Relaxed structures from a DFT study of Hf(NMe2)4 adsorbed on θ-TaN(0001), with a full layer of NH in the places of the next N

They can include metastable forms and reference structures, such as a clean host or a free molecule. Learned potentials proposed many of the starting structures, and made any amorphous part.

A slab (H12N48Ta48), relaxed in vdW-DF2 with the first 36 atoms held:
108
Lattice="10.427 0 0 -5.2135 9.03 0 0 0 35.9555" pbc="T T F"
Ta 0 0 5.136
Ta 5.214 0 5.136
Ta 2.606 1.505 5.136
Ta 7.82 1.505 5.136
Ta 0 3.01 5.136
Ta 5.214 3.01 5.136
Ta -2.606 4.515 5.136
Ta 2.606 4.515 5.136
Ta 0 6.02 5.136
Ta 5.213 6.02 5.136
Ta -2.606 7.525 5.136
Ta 2.606 7.525 5.136
N 3.475 0 6.616
N 8.689 0 6.616
N 0.869 1.505 6.616
N 6.083 1.505 6.616
N -1.738 3.01 6.616
N 3.475 3.01 6.616
N 0.869 4.515 6.616
N 6.083 4.515 6.616
N -1.738 6.02 6.616
N 3.475 6.02 6.616
N -4.345 7.525 6.616
N 0.869 7.525 6.616
Ta 0 0 8.095
Ta 5.214 0 8.095
Ta 2.606 1.505 8.095
Ta 7.82 1.505 8.095
Ta 0 3.01 8.095
Ta 5.214 3.01 8.095
Ta -2.606 4.515 8.095
Ta 2.606 4.515 8.095
Ta 0 6.02 8.095
Ta 5.213 6.02 8.095
Ta -2.606 7.525 8.095
Ta 2.606 7.525 8.095
N 3.476 0 9.566
N 8.689 0 9.566
N 0.869 1.505 9.566
N 6.082 1.505 9.566
N -1.738 3.01 9.566
N 3.476 3.01 9.566
N 0.869 4.515 9.566
N 6.082 4.515 9.566
N -1.738 6.02 9.566
N 3.476 6.02 9.566
N -4.345 7.525 9.566
N 0.869 7.525 9.566
Ta 0 0 11.066
Ta 5.213 0 11.066
Ta 2.607 1.505 11.066
Ta 7.82 1.505 11.066
Ta 0 3.01 11.066
Ta 5.213 3.01 11.066
Ta -2.607 4.515 11.066
Ta 2.607 4.515 11.066
Ta 0 6.02 11.066
Ta 5.213 6.02 11.065
Ta -2.607 7.525 11.066
Ta 2.607 7.525 11.065
N 3.476 0 12.508
N 8.689 0 12.507
N 0.869 1.505 12.507
N 6.082 1.505 12.507
N -1.738 3.01 12.507
N 3.476 3.01 12.508
N 0.869 4.515 12.507
N 6.082 4.515 12.507
N -1.738 6.02 12.508
N 3.476 6.02 12.507
N -4.345 7.525 12.507
N 0.869 7.525 12.507
Ta 0 0 14.012
Ta 5.213 0 14.012
Ta 2.607 1.505 14.012
Ta 7.82 1.505 14.012
Ta 0 3.01 14.012
Ta 5.213 3.01 14.012
Ta -2.607 4.515 14.012
Ta 2.607 4.515 14.012
Ta 0 6.02 14.012
Ta 5.213 6.02 14.012
Ta -2.607 7.525 14.012
Ta 2.607 7.525 14.012
N 3.477 0.002 15.261
N 8.69 0.002 15.261
N 0.87 1.507 15.261
N 6.084 1.507 15.261
N -1.737 3.012 15.261
N 3.477 3.012 15.261
N 0.87 4.517 15.261
N 6.083 4.517 15.261
N -1.737 6.022 15.261
N 3.477 6.022 15.261
N -4.343 7.527 15.261
N 0.87 7.527 15.261
H 3.479 0.005 16.278
H 8.692 0.005 16.278
H 0.871 1.51 16.279
H 6.085 1.51 16.278
H -1.735 3.015 16.278
H 3.479 3.015 16.278
H 0.871 4.52 16.278
H 6.085 4.52 16.278
H -1.735 6.025 16.278
H 3.478 6.025 16.278
H -4.342 7.53 16.278
H 0.872 7.53 16.278
